Relaxed structures from a DFT study of one Ir atom on free-standing monolayer 1H-MoS2 with a vacancy of one Mo and three of its S neighbours (cut from the upper face)

They can include metastable forms and reference structures, such as a clean host or a free molecule. Learned potentials proposed many of the starting structures, and made any amorphous part.

A slab (IrMo26S51, net moment 3 μB), relaxed in r2SCAN+rVV10:
78
Lattice="14.2758 8.2421 0 -14.2758 8.2421 0 0 0 17" pbc="T T F"
S -3.148 1.836 6.874
S 0.067 1.779 6.883
S -1.583 4.58 6.895
S 1.63 4.571 6.904
S 0.023 7.348 6.944
S 9.555 7.348 6.901
S -6.328 12.817 6.947
S -3.115 12.81 6.912
S -1.446 15.56 6.915
S -7.937 4.596 7.027
S -4.753 4.572 6.989
S 4.774 4.569 6.959
S -9.589 7.309 7.009
S -6.356 7.318 7.002
S -3.167 7.325 6.97
S 3.201 7.344 6.968
S 6.371 7.346 6.969
S -11.111 9.994 6.955
S -7.935 10.06 6.979
S -4.745 10.066 6.97
S -1.554 10.093 6.964
S 1.61 10.108 6.98
S 4.776 10.109 7
S 7.959 10.095 6.989
S 0.091 12.892 6.953
S 3.161 12.907 7.01
Mo -1.495 2.71 8.389
Mo 1.559 2.731 8.422
Mo 11.221 8.219 8.395
Mo -1.558 13.776 8.435
Ir -0.218 0.188 8.48
Mo -4.691 2.727 8.526
Mo 4.746 2.74 8.522
Mo -3.143 5.473 8.512
Mo 0.022 5.472 8.46
Mo 3.185 5.488 8.503
Mo 6.368 5.499 8.508
Mo -7.953 8.244 8.55
Mo -4.748 8.242 8.536
Mo -1.565 8.247 8.511
Mo 1.605 8.253 8.517
Mo 4.783 8.255 8.534
Mo 7.988 8.251 8.511
Mo -6.331 10.993 8.519
Mo -3.148 11.005 8.51
Mo 0.016 11.026 8.527
Mo -4.703 13.755 8.466
Mo -9.539 5.519 8.583
Mo -6.327 5.491 8.563
Mo -11.162 8.231 8.569
Mo 3.177 11.026 8.551
Mo 6.372 10.997 8.564
Mo 1.575 13.807 8.582
S -12.98 7.498 9.931
S -2.948 1.729 9.995
S -1.504 4.481 10.003
S 1.555 4.517 10.019
S 0.017 7.296 10.045
S 9.671 7.336 10.001
S -6.294 12.847 10.045
S -3.122 12.894 10.031
S 3.082 1.846 10.066
S -7.92 4.586 10.124
S -4.702 4.554 10.091
S 4.77 4.581 10.065
S -6.339 7.337 10.103
S -3.14 7.312 10.072
S 3.184 7.318 10.072
S 6.393 7.328 10.069
S -9.571 7.372 10.122
S -7.935 10.09 10.081
S -4.736 10.092 10.077
S -1.568 10.086 10.071
S 1.584 10.087 10.083
S 4.769 10.081 10.103
S 8 10.059 10.091
S -0.051 12.91 10.083
S 3.119 12.858 10.126

A slab (IrMo26S51, net moment 1 μB), relaxed in r2SCAN+rVV10:
78
Lattice="14.2758 8.2421 0 -14.2758 8.2421 0 0 0 17" pbc="T T F"
S -3.221 1.86 6.84
S -4.823 4.64 6.935
S 7.847 10.098 6.936
S 0.023 1.744 6.963
S -8.018 4.629 7.029
S -1.612 4.568 6.951
S 1.556 4.551 7.025
S 7.913 4.618 7.048
S -0.042 7.322 7.047
S 6.302 7.346 7.027
S -6.413 7.374 7.033
S -3.212 7.354 7.026
S 9.514 7.354 6.952
S -11.167 10.035 7.027
S 4.684 10.108 7.032
S -3.164 12.859 7.024
S 0.002 12.894 7.023
S -1.5 15.588 6.959
S 4.711 4.589 7.054
S 3.123 7.33 7.054
S -9.659 7.36 7.064
S -7.977 10.109 7.052
S -4.788 10.114 7.053
S -1.619 10.109 7.053
S 1.533 10.095 7.051
S 3.072 12.927 7.064
Mo -1.652 2.587 8.412
Mo -4.808 2.777 8.414
Mo 11.215 8.379 8.41
Mo 1.526 2.701 8.541
Mo -3.209 5.465 8.525
Mo 7.94 8.289 8.526
Ir 14.236 8.26 8.524
Mo -1.575 13.809 8.539
Mo 4.699 2.755 8.607
Mo -0.054 5.443 8.57
Mo -9.602 5.544 8.607
Mo -6.393 5.518 8.557
Mo 3.118 5.488 8.608
Mo 6.314 5.526 8.594
Mo 9.536 5.567 8.57
Mo -11.251 8.25 8.627
Mo 1.537 8.249 8.606
Mo -8.006 8.275 8.599
Mo -4.802 8.263 8.59
Mo -1.628 8.253 8.593
Mo 4.719 8.269 8.59
Mo -6.376 11.029 8.607
Mo -3.194 11.04 8.607
Mo -0.036 11.036 8.605
Mo 3.106 11.037 8.597
Mo 6.301 11.02 8.557
Mo 1.504 13.861 8.624
S -1.654 4.382 10.029
S 9.658 7.484 10.027
S -1.572 0.907 10.136
S -4.768 4.522 10.059
S 1.491 4.51 10.126
S -7.973 4.603 10.123
S 7.936 4.648 10.138
S -6.396 7.337 10.134
S -3.213 7.288 10.118
S -0.058 7.288 10.137
S 6.358 7.381 10.119
S -12.909 7.452 10.149
S 4.724 10.113 10.134
S 7.977 10.111 10.06
S -3.159 12.937 10.125
S 3.058 1.835 10.154
S 4.722 4.597 10.155
S 3.133 7.337 10.154
S -9.624 7.386 10.16
S -7.976 10.103 10.157
S -4.787 10.102 10.154
S -1.62 10.096 10.154
S 1.538 10.098 10.155
S -0.058 12.917 10.153
S 3.066 12.884 10.158

A slab (IrMo26S51, net moment 3 μB), relaxed in r2SCAN+rVV10:
78
Lattice="14.2758 8.2421 0 -14.2758 8.2421 0 0 0 17" pbc="T T F"
S 0.049 1.735 6.882
S 1.603 4.549 6.912
S -1.6 4.552 6.896
S 0.002 7.329 6.947
S 9.537 7.349 6.903
S 11.099 10.073 6.874
S -3.134 12.822 6.914
S -1.444 15.58 6.918
S -4.776 4.569 6.979
S 4.755 4.562 6.962
S -9.624 7.325 7.025
S -6.375 7.318 6.992
S -3.182 7.318 6.963
S 3.177 7.326 6.968
S 6.348 7.337 6.966
S -11.139 10.013 6.959
S -7.947 10.059 6.973
S -4.758 10.068 6.966
S -1.572 10.087 6.961
S 1.592 10.093 6.976
S 4.75 10.1 6.995
S 7.931 10.089 6.98
S -6.342 12.819 6.951
S 6.307 12.84 7.018
S 0.048 12.878 6.953
S 3.119 12.908 7.027
Ir -14.035 8.15 8.237
Mo -1.547 2.691 8.381
Mo 1.531 2.724 8.443
Mo 11.17 8.253 8.389
Mo -1.57 13.774 8.442
Mo -4.724 2.728 8.518
Mo -3.159 5.467 8.504
Mo 0.002 5.456 8.466
Mo 3.162 5.472 8.507
Mo 6.349 5.495 8.51
Mo -7.967 8.246 8.547
Mo -4.762 8.238 8.527
Mo -1.586 8.238 8.507
Mo 1.583 8.242 8.517
Mo 4.76 8.245 8.53
Mo 7.961 8.243 8.51
Mo -9.541 10.972 8.519
Mo -6.346 10.99 8.516
Mo -3.16 11.008 8.507
Mo 0.004 11.017 8.523
Mo -4.718 13.756 8.472
Mo -6.353 5.49 8.551
Mo -11.213 8.232 8.577
Mo 3.152 11.014 8.55
Mo 6.344 10.995 8.554
Mo 1.537 13.821 8.589
Mo 4.712 13.761 8.583
S -3.007 1.747 10.003
S -1.534 4.469 10.004
S 1.533 4.509 10.034
S 7.964 4.601 10.047
S -0.005 7.287 10.045
S 9.638 7.344 10.007
S -3.133 12.891 10.034
S 3.08 1.838 10.069
S -7.941 4.584 10.116
S -4.728 4.556 10.079
S 4.753 4.57 10.065
S -6.354 7.333 10.094
S -3.159 7.303 10.066
S 3.163 7.306 10.07
S 6.369 7.324 10.069
S -9.582 7.371 10.121
S -7.945 10.084 10.081
S -4.749 10.088 10.069
S -1.584 10.079 10.064
S 1.569 10.075 10.084
S 4.748 10.073 10.097
S 7.968 10.058 10.081
S 3.105 12.847 10.126
S -0.054 12.891 10.084
S 1.397 15.671 10.069
